Relaxed structures from a DFT study of the etch step (*O)2GeF2 + H2O(g) → (*O)GeF2(OH) + *OH (H2O breaking the Ge-O back bond; once the site has reacted with 1 HF; Ge in place of the reacting Si atom) on α-cristobalite SiO2(101) with 4.9 single silanols per nm²

They can include metastable forms, forms that only their symmetry keeps from distorting, and reference structures, such as a clean host or a free molecule. Many lattices were held, and may come from another functional. Learned potentials proposed many of the starting structures, and made any amorphous part.

A slab (2 F, 1 Ge, 18 H, 64 O and 31 Si atoms), relaxed in r2SCAN+rVV10 with the first 40 atoms held:
116
Lattice="12.8567 0 0 -2.0524 12.6918 0 0 0 22.5" pbc="T T F"
H 7.08 2.814 6
H 3.353 5.987 6
H -0.375 9.16 6
H 8.755 12.333 6
H 1.73 0.184 6.474
H 10.859 3.357 6.474
H 7.132 6.53 6.474
H 3.405 9.703 6.474
O 5.86 1.102 7.332
O 2.133 4.275 7.332
O 11.262 7.448 7.332
O 7.535 10.621 7.332
Si 6.589 2.542 7.355
Si 2.862 5.715 7.355
Si -0.866 8.888 7.355
Si 8.264 12.061 7.355
Si 2.254 0.295 7.843
O 9.267 0.518 7.774
Si 11.383 3.467 7.843
O 5.539 3.691 7.774
Si 7.656 6.64 7.843
O 1.812 6.864 7.774
Si 3.929 9.813 7.843
O 10.941 10.037 7.774
O 0 2.816 7.898
O 9.129 5.989 7.898
O 5.402 9.162 7.898
O 1.675 12.335 7.898
Si 5.232 0.017 8.345
O 2.383 1.84 8.29
Si 1.505 3.19 8.345
O 11.512 5.013 8.29
Si 10.634 6.363 8.345
O 7.785 8.186 8.29
Si 6.907 9.536 8.345
O 4.058 11.358 8.29
O 7.806 2.577 8.414
O 4.078 5.75 8.414
O 0.351 8.923 8.414
O 9.481 12.096 8.414
Si 5.38 4.893 8.847
Si 9.104 1.72 8.852
O 10.407 2.67 8.867
O 6.676 5.856 8.858
Si 1.649 8.063 8.855
O 2.954 9.02 8.862
Si 10.781 11.238 8.852
O -0.774 12.192 8.864
O 5.273 0.627 9.842
O 1.512 3.853 9.814
O 10.673 7.051 9.8
O 6.944 10.148 9.843
O 5.216 4.294 10.331
O 1.457 7.475 10.345
O 10.559 10.675 10.348
O 8.902 1.112 10.353
H 5.671 12.149 10.848
O -0.029 2.287 11.244
O 9.043 5.556 11.195
Si 9.944 6.893 11.221
Si 4.572 0.538 11.306
Si 0.811 3.673 11.251
Si 6.244 10.043 11.287
O 5.301 8.753 11.403
O 1.708 11.828 11.364
O 3.548 1.794 11.485
O -0.181 4.917 11.541
O 8.99 8.167 11.502
O 5.438 11.465 11.501
Si 9.358 1.54 11.874
Si 5.65 4.626 11.857
Si 1.89 7.762 11.884
Si 11.038 10.96 11.872
O 9.559 3.137 11.979
O 5.758 6.226 12.068
O -0.362 10.343 12.123
O 10.794 0.871 12.216
O 7.114 4.038 12.196
O 3.346 7.142 12.187
O 2.003 9.338 12.165
O -1.732 12.539 12.176
Si 8.666 4.442 12.316
Si 12.364 1.223 12.38
O 1.951 3.677 12.395
O 11.073 6.861 12.378
Si 4.886 7.54 12.427
Si 1.186 10.708 12.419
O 5.66 0.72 12.464
O 7.377 10.018 12.462
Si 3.325 2.862 12.691
Si -0.445 6.008 12.712
Si 8.755 9.175 12.738
O 4.556 3.911 12.805
O 0.808 7.019 12.835
O 8.274 1.032 12.925
O 9.963 10.236 12.856
Ge 4.882 12.68 13.451
F 4.1 11.117 13.682
O 9 5.034 13.794
O -0.205 1.848 13.855
H 6.773 10.956 13.856
O 1.325 11.223 13.946
O 5.134 8 13.955
O 3.018 2.126 14.108
H 9.929 4.992 14.075
O -0.821 5.255 14.108
O 8.441 8.389 14.121
H 0.711 1.789 14.167
H -0.345 4.447 14.335
H 8.872 7.543 14.292
H 6.038 8.014 14.287
H 2.234 11.185 14.279
O 6.416 11.668 14.432
H 3.698 1.557 14.486
H 7.133 12.315 14.514
F 6.536 0.724 14.963

A slab (2 F, 1 Ge, 18 H, 64 O and 31 Si atoms), relaxed in r2SCAN+rVV10 with the first 40 atoms held:
116
Lattice="12.8567 0 0 -2.0524 12.6918 0 0 0 22.5" pbc="T T F"
H 7.08 2.814 6
H 3.353 5.987 6
H -0.375 9.16 6
H 8.755 12.333 6
H 1.73 0.184 6.474
H 10.859 3.357 6.474
H 7.132 6.53 6.474
H 3.405 9.703 6.474
O 5.86 1.102 7.332
O 2.133 4.275 7.332
O 11.262 7.448 7.332
O 7.535 10.621 7.332
Si 6.589 2.542 7.355
Si 2.862 5.715 7.355
Si -0.866 8.888 7.355
Si 8.264 12.061 7.355
Si 2.254 0.295 7.843
O 9.267 0.518 7.774
Si 11.383 3.467 7.843
O 5.539 3.691 7.774
Si 7.656 6.64 7.843
O 1.812 6.864 7.774
Si 3.929 9.813 7.843
O 10.941 10.037 7.774
O 0 2.816 7.898
O 9.129 5.989 7.898
O 5.402 9.162 7.898
O 1.675 12.335 7.898
Si 5.232 0.017 8.345
O 2.383 1.84 8.29
Si 1.505 3.19 8.345
O 11.512 5.013 8.29
Si 10.634 6.363 8.345
O 7.785 8.186 8.29
Si 6.907 9.536 8.345
O 4.058 11.358 8.29
O 7.806 2.577 8.414
O 4.078 5.75 8.414
O 0.351 8.923 8.414
O 9.481 12.096 8.414
Si 10.781 11.239 8.849
Si 9.103 1.717 8.856
O 10.406 2.669 8.868
Si 5.378 4.896 8.852
O 6.678 5.856 8.861
Si 1.645 8.063 8.851
O 2.956 9.014 8.865
O -0.773 12.192 8.864
O 5.289 0.617 9.844
O 1.535 3.848 9.814
O 10.659 7.042 9.807
O 6.968 10.149 9.842
O 1.405 7.481 10.334
O 10.561 10.671 10.342
O 8.9 1.094 10.352
O 5.2 4.345 10.355
H 5.709 12.089 10.891
O 0.023 2.23 11.213
O 9.115 5.483 11.221
Si 4.608 0.459 11.311
Si 0.847 3.624 11.251
Si 9.984 6.84 11.252
Si 6.309 9.976 11.294
O 1.765 11.734 11.319
O 5.357 8.69 11.363
O 3.584 1.703 11.536
O 5.492 11.4 11.546
O -0.158 4.847 11.564
O 9.007 8.088 11.585
Si 9.387 1.473 11.879
Si 5.664 4.601 11.888
Si 1.9 7.701 11.86
Si 11.082 10.933 11.854
O 9.573 3.065 12.033
O 3.371 7.062 12.029
O 7.131 3.989 12.147
O -0.322 10.284 12.061
O 10.84 0.809 12.156
O 5.776 6.187 12.228
O 2.042 9.263 12.222
O -1.661 12.506 12.183
Si 8.682 4.38 12.334
Si 12.402 1.177 12.352
O 1.991 3.615 12.392
O 11.142 6.819 12.375
Si 4.873 7.513 12.402
Si 1.217 10.646 12.394
O 5.705 0.579 12.468
O 7.432 9.945 12.468
Si 3.353 2.797 12.717
Si -0.404 5.942 12.734
O 4.59 3.838 12.821
O 0.87 6.933 12.843
Si 8.835 9.14 12.797
O 10.019 10.225 12.85
O 8.329 0.909 12.932
Ge 4.945 12.513 13.406
F 4.141 10.931 13.657
O -0.2 1.825 13.826
O 8.928 4.96 13.826
H 6.931 10.898 13.805
O 5.073 8.058 13.912
O 1.322 11.216 13.907
O 3.033 2.087 14.143
H 9.843 5.052 14.128
O -0.775 5.2 14.133
H 4.714 8.933 14.114
H 0.707 1.756 14.159
H -0.377 4.339 14.307
O 8.735 8.482 14.261
H 2.215 11.186 14.273
H 8.144 7.737 14.409
O 6.445 11.5 14.418
H 3.693 1.492 14.514
H 7.075 12.186 14.684
F 6.587 0.504 14.946

A slab (2 F, 1 Ge, 18 H, 64 O and 31 Si atoms), relaxed in r2SCAN+rVV10 with the first 40 atoms held:
116
Lattice="12.8567 0 0 -2.0524 12.6918 0 0 0 22.5" pbc="T T F"
H 7.08 2.814 6
H 3.353 5.987 6
H -0.375 9.16 6
H 8.755 12.333 6
H 1.73 0.184 6.474
H 10.859 3.357 6.474
H 7.132 6.53 6.474
H 3.405 9.703 6.474
O 5.86 1.102 7.332
O 2.133 4.275 7.332
O 11.262 7.448 7.332
O 7.535 10.621 7.332
Si 6.589 2.542 7.355
Si 2.862 5.715 7.355
Si -0.866 8.888 7.355
Si 8.264 12.061 7.355
Si 2.254 0.295 7.843
O 9.267 0.518 7.774
Si 11.383 3.467 7.843
O 5.539 3.691 7.774
Si 7.656 6.64 7.843
O 1.812 6.864 7.774
Si 3.929 9.813 7.843
O 10.941 10.037 7.774
O 0 2.816 7.898
O 9.129 5.989 7.898
O 5.402 9.162 7.898
O 1.675 12.335 7.898
Si 5.232 0.017 8.345
O 2.383 1.84 8.29
Si 1.505 3.19 8.345
O 11.512 5.013 8.29
Si 10.634 6.363 8.345
O 7.785 8.186 8.29
Si 6.907 9.536 8.345
O 4.058 11.358 8.29
O 7.806 2.577 8.414
O 4.078 5.75 8.414
O 0.351 8.923 8.414
O 9.481 12.096 8.414
Si 9.105 1.718 8.853
O 10.407 2.672 8.87
Si 5.379 4.894 8.854
O 6.68 5.85 8.863
Si 1.652 8.065 8.854
O 2.953 9.022 8.863
Si 10.779 11.238 8.851
O -0.776 12.193 8.862
O 1.53 3.876 9.803
O 10.633 7.036 9.813
O 6.969 10.168 9.82
O 5.253 0.597 9.859
O 10.557 10.669 10.345
O 8.907 1.121 10.355
O 5.199 4.325 10.354
O 1.473 7.484 10.351
H 5.374 11.999 10.924
O 0.104 2.226 11.22
Si 0.855 3.66 11.247
O 9.102 5.465 11.235
O 5.391 8.556 11.233
Si 6.179 9.966 11.208
O 1.558 11.741 11.226
Si 4.468 0.431 11.271
Si 9.932 6.855 11.252
O 5.105 11.178 11.36
O 3.51 1.721 11.492
O -0.182 4.86 11.56
O 8.944 8.095 11.573
Si 9.449 1.438 11.861
Si 5.656 4.554 11.894
Si 1.903 7.74 11.894
Si 11.01 10.904 11.882
O 10.914 0.824 12.102
O 9.546 3.024 12.118
O 7.129 3.961 12.167
O 3.368 7.142 12.212
O 2.006 9.319 12.216
O -0.416 10.213 12.15
O -1.642 12.473 12.209
O 5.747 6.13 12.251
Si 12.467 1.174 12.356
O 2.009 3.707 12.38
Si 8.675 4.368 12.356
O 11.094 6.838 12.38
Si 4.924 7.51 12.392
O 7.291 10.03 12.387
Si 1.119 10.662 12.363
O 5.472 0.451 12.543
H 4.042 12.403 12.612
Si 3.312 2.796 12.695
Si -0.438 5.971 12.718
Si 8.646 9.198 12.731
O 4.598 3.768 12.829
O 0.828 6.972 12.83
O 9.897 10.215 12.833
O 8.414 0.693 12.858
O -0.156 1.84 13.821
O 8.95 4.979 13.836
O 5.22 8.217 13.834
O 1.301 11.307 13.846
O 2.933 2.033 14.084
H 9.87 4.961 14.141
O -0.804 5.228 14.122
O 8.277 8.449 14.13
H 0.753 1.793 14.158
H 6.13 8.124 14.16
H 5.266 10.419 14.185
H 2.188 11.279 14.221
H 3.418 1.225 14.289
H -0.367 4.391 14.319
Ge 6.315 12.485 14.337
H 8.782 7.668 14.379
O 5.005 11.34 14.362
F 7.834 11.78 14.687
F 8.053 0.917 15.58

A slab (2 F, 1 Ge, 18 H, 64 O and 31 Si atoms), relaxed in r2SCAN+rVV10 with the first 40 atoms held:
116
Lattice="12.8567 0 0 -2.0524 12.6918 0 0 0 22.5" pbc="T T F"
H 7.08 2.814 6
H 3.353 5.987 6
H -0.375 9.16 6
H 8.755 12.333 6
H 1.73 0.184 6.474
H 10.859 3.357 6.474
H 7.132 6.53 6.474
H 3.405 9.703 6.474
O 5.86 1.102 7.332
O 2.133 4.275 7.332
O 11.262 7.448 7.332
O 7.535 10.621 7.332
Si 6.589 2.542 7.355
Si 2.862 5.715 7.355
Si -0.866 8.888 7.355
Si 8.264 12.061 7.355
Si 2.254 0.295 7.843
O 9.267 0.518 7.774
Si 11.383 3.467 7.843
O 5.539 3.691 7.774
Si 7.656 6.64 7.843
O 1.812 6.864 7.774
Si 3.929 9.813 7.843
O 10.941 10.037 7.774
O 0 2.816 7.898
O 9.129 5.989 7.898
O 5.402 9.162 7.898
O 1.675 12.335 7.898
Si 5.232 0.017 8.345
O 2.383 1.84 8.29
Si 1.505 3.19 8.345
O 11.512 5.013 8.29
Si 10.634 6.363 8.345
O 7.785 8.186 8.29
Si 6.907 9.536 8.345
O 4.058 11.358 8.29
O 7.806 2.577 8.414
O 4.078 5.75 8.414
O 0.351 8.923 8.414
O 9.481 12.096 8.414
Si 9.108 1.721 8.849
Si 10.776 11.237 8.849
O 10.409 2.678 8.867
Si 5.379 4.894 8.855
O 6.682 5.848 8.864
Si 1.651 8.065 8.853
O 2.953 9.02 8.866
O -0.774 12.189 8.866
O 1.533 3.866 9.808
O 10.646 7.022 9.818
O 6.946 10.172 9.821
O 5.252 0.582 9.865
O 10.532 10.659 10.335
O 8.941 1.141 10.352
O 5.196 4.329 10.357
O 1.454 7.491 10.352
O 0.154 2.16 11.217
O 9.156 5.389 11.222
O 5.47 8.447 11.186
Si 6.188 9.899 11.217
Si 4.48 0.412 11.279
Si 0.871 3.612 11.252
Si 9.956 6.798 11.255
O 1.589 11.71 11.268
O 3.495 1.694 11.451
O 5.034 11.001 11.487
H 5.299 11.932 11.466
O -0.191 4.787 11.579
O 8.946 8.015 11.587
Si 9.478 1.401 11.859
Si 5.663 4.514 11.899
Si 1.905 7.698 11.894
Si 11.009 10.847 11.868
O 10.946 0.795 12.109
O 7.144 3.922 12.14
O -0.412 10.137 12.077
O 9.552 2.971 12.214
O 3.381 7.106 12.154
O -1.626 12.407 12.234
O 5.748 6.074 12.315
O 1.988 9.264 12.291
Si 12.502 1.123 12.36
O 2.025 3.674 12.385
Si 8.685 4.329 12.362
O 11.117 6.789 12.383
Si 4.935 7.466 12.37
O 7.322 9.976 12.377
Si 1.107 10.614 12.356
O 5.478 0.497 12.553
Si 3.321 2.745 12.679
Si -0.426 5.909 12.728
Si 8.659 9.129 12.736
O 8.435 0.572 12.784
O 4.618 3.699 12.823
O 0.853 6.897 12.829
O 9.92 10.139 12.833
H 3.701 12.385 13.02
O -0.11 1.796 13.821
O 8.924 5.002 13.826
O 5.17 8.227 13.796
O 1.296 11.347 13.803
H 0.808 1.765 14.138
O 2.945 1.958 14.057
O -0.788 5.182 14.141
H 6.074 8.181 14.146
O 8.295 8.384 14.138
H 5.064 10.541 14.088
H 3.44 1.15 14.24
H 9.832 4.961 14.161
H -0.378 4.328 14.322
H 8.69 7.519 14.302
Ge 6.278 12.496 14.333
O 4.9 11.44 14.421
H 1.264 10.798 14.591
F 7.753 11.732 14.743
F 8.074 1.02 15.5

A slab (2 F, 1 Ge, 18 H, 64 O and 31 Si atoms), relaxed in r2SCAN+rVV10 with the first 40 atoms held:
116
Lattice="12.8567 0 0 -2.0524 12.6918 0 0 0 22.5" pbc="T T F"
H 7.08 2.814 6
H 3.353 5.987 6
H -0.375 9.16 6
H 8.755 12.333 6
H 1.73 0.184 6.474
H 10.859 3.357 6.474
H 7.132 6.53 6.474
H 3.405 9.703 6.474
O 5.86 1.102 7.332
O 2.133 4.275 7.332
O 11.262 7.448 7.332
O 7.535 10.621 7.332
Si 6.589 2.542 7.355
Si 2.862 5.715 7.355
Si -0.866 8.888 7.355
Si 8.264 12.061 7.355
Si 2.254 0.295 7.843
O 9.267 0.518 7.774
Si 11.383 3.467 7.843
O 5.539 3.691 7.774
Si 7.656 6.64 7.843
O 1.812 6.864 7.774
Si 3.929 9.813 7.843
O 10.941 10.037 7.774
O 0 2.816 7.898
O 9.129 5.989 7.898
O 5.402 9.162 7.898
O 1.675 12.335 7.898
Si 5.232 0.017 8.345
O 2.383 1.84 8.29
Si 1.505 3.19 8.345
O 11.512 5.013 8.29
Si 10.634 6.363 8.345
O 7.785 8.186 8.29
Si 6.907 9.536 8.345
O 4.058 11.358 8.29
O 7.806 2.577 8.414
O 4.078 5.75 8.414
O 0.351 8.923 8.414
O 9.481 12.096 8.414
Si 9.11 1.723 8.847
Si 5.377 4.893 8.849
O 10.41 2.68 8.866
O 6.681 5.845 8.866
Si 1.649 8.064 8.854
O 2.952 9.019 8.867
Si 10.776 11.237 8.851
O -0.774 12.189 8.866
O 1.54 3.864 9.809
O 10.676 7.036 9.808
O 6.909 10.147 9.836
O 5.261 0.602 9.855
O 5.179 4.296 10.339
O 1.441 7.484 10.349
O 10.539 10.67 10.344
O 8.956 1.164 10.358
O 0.189 2.158 11.241
O 9.158 5.415 11.175
Si 9.978 6.813 11.238
O 1.635 11.687 11.25
Si 4.493 0.402 11.259
Si 0.9 3.612 11.261
O 5.462 8.484 11.293
Si 6.209 9.922 11.281
O 3.492 1.665 11.453
O -0.166 4.774 11.602
O 8.978 8.029 11.567
O 5.115 11.076 11.59
H 5.489 11.953 11.773
Si 9.491 1.458 11.856
Si 5.682 4.498 11.863
Si 1.911 7.675 11.888
Si 11.03 10.852 11.874
O 10.943 0.82 12.112
O 7.172 3.914 12.083
O 3.376 7.053 12.12
O -0.382 10.156 12.06
O 9.601 3.029 12.206
Si 8.701 4.37 12.326
O 5.746 6.05 12.268
O 2.01 9.241 12.284
Si 1.143 10.598 12.344
O -1.628 12.412 12.255
Si 12.502 1.128 12.376
O 2.08 3.687 12.375
O 11.127 6.777 12.375
Si 4.917 7.435 12.41
O 7.389 9.982 12.39
O 5.489 0.482 12.552
Si 3.343 2.722 12.676
Si -0.419 5.903 12.741
Si 8.704 9.116 12.744
O 8.41 0.696 12.802
O 4.7 3.611 12.819
O 0.856 6.894 12.838
O 9.969 10.125 12.852
H 3.7 12.318 12.92
O -0.123 1.808 13.837
O 8.908 5.065 13.784
O 1.347 11.337 13.788
O 5.061 8.04 13.9
H 6.158 2.515 13.993
O 2.976 1.947 14.061
O 8.375 8.354 14.14
H 3.4 1.092 14.211
H 0.786 1.766 14.172
H 9.803 5.007 14.152
O -0.798 5.184 14.152
H 8.678 7.443 14.243
H 5.948 8.24 14.225
H -0.412 4.32 14.337
Ge 7.752 0.933 14.396
H 1.433 10.78 14.566
O 6.803 2.34 14.697
F 4.856 12.159 14.709
F 9.044 0.983 15.508

A slab (2 F, 1 Ge, 18 H, 64 O and 31 Si atoms), relaxed in r2SCAN+rVV10 with the first 40 atoms held:
116
Lattice="12.8567 0 0 -2.0524 12.6918 0 0 0 22.5" pbc="T T F"
H 7.08 2.814 6
H 3.353 5.987 6
H -0.375 9.16 6
H 8.755 12.333 6
H 1.73 0.184 6.474
H 10.859 3.357 6.474
H 7.132 6.53 6.474
H 3.405 9.703 6.474
O 5.86 1.102 7.332
O 2.133 4.275 7.332
O 11.262 7.448 7.332
O 7.535 10.621 7.332
Si 6.589 2.542 7.355
Si 2.862 5.715 7.355
Si -0.866 8.888 7.355
Si 8.264 12.061 7.355
Si 2.254 0.294 7.843
O 9.266 0.518 7.774
Si 11.383 3.467 7.843
O 5.539 3.691 7.774
Si 7.656 6.64 7.843
O 1.812 6.864 7.774
Si 3.929 9.813 7.843
O 10.942 10.037 7.774
O 0 2.816 7.898
O 9.129 5.989 7.898
O 5.402 9.162 7.898
O 1.675 12.335 7.898
Si 5.232 0.017 8.345
O 2.383 1.84 8.29
Si 1.505 3.19 8.345
O 11.512 5.013 8.29
Si 10.634 6.363 8.345
O 7.785 8.186 8.29
Si 6.907 9.536 8.345
O 4.058 11.358 8.29
O 7.806 2.577 8.414
O 4.078 5.75 8.414
O 0.351 8.923 8.414
O 9.48 12.096 8.414
Si 9.099 1.716 8.836
O 10.407 2.667 8.87
Si 5.38 4.893 8.852
O 6.686 5.843 8.865
Si 1.651 8.067 8.855
O 2.956 9.019 8.867
Si 10.779 11.239 8.852
O -0.772 12.192 8.867
O 5.262 0.645 9.83
O 1.58 3.848 9.817
O 10.663 7 9.827
O 6.91 10.186 9.823
O 8.863 1.099 10.316
O 5.213 4.306 10.35
O 1.452 7.512 10.361
O 10.573 10.68 10.353
O 5.761 8.289 11.215
Si 4.639 0.375 11.292
O 0.27 2.139 11.266
Si 0.995 3.582 11.293
Si 10.068 6.829 11.313
Si 6.301 9.824 11.279
O 1.879 11.619 11.333
O 9.227 5.445 11.375
O 3.55 1.529 11.607
O -0.075 4.739 11.641
Si 9.565 1.367 11.737
O 9.09 8.054 11.655
O 5.011 10.684 11.707
O 11.004 0.659 11.822
Si 5.751 4.413 11.874
Si 2.018 7.647 11.875
Si -1.72 10.859 11.86
O 9.733 2.952 12.007
O 7.246 3.778 12.009
O 3.515 7.051 11.961
O -0.263 10.171 11.975
H 4.997 11.602 12.013
Si 12.497 1.079 12.302
Si 8.772 4.221 12.308
Si 5.061 7.35 12.335
O -1.54 12.413 12.277
O 5.829 0.4 12.409
H 6.473 1.118 12.37
O 2.178 3.624 12.396
O 5.843 5.939 12.378
O 11.287 6.797 12.373
O 2.089 9.185 12.378
O 7.497 10.009 12.359
Si 1.253 10.566 12.382
Si 3.424 2.653 12.776
O 4.776 3.547 12.816
Si -0.293 5.885 12.764
Si 8.816 9.178 12.799
O 8.567 0.729 12.864
O 1.03 6.813 12.852
O 10.106 10.15 12.881
O 12.487 1.811 13.752
O 5.257 8.01 13.814
O 1.333 11.317 13.829
O 8.891 4.564 13.906
H 4.882 8.887 13.946
O 3.169 1.972 14.215
H 9.739 4.918 14.213
O -0.694 5.198 14.185
H 3.297 1.019 14.282
O 8.605 8.516 14.259
H 11.981 1.375 14.449
H -0.264 4.362 14.397
H 7.709 8.225 14.466
Ge 8.643 0.839 14.602
H 1.077 10.82 14.61
H 8.318 3.101 14.878
F 10.298 0.595 15.055
F 5.755 12.19 15.226
O 7.997 2.273 15.296
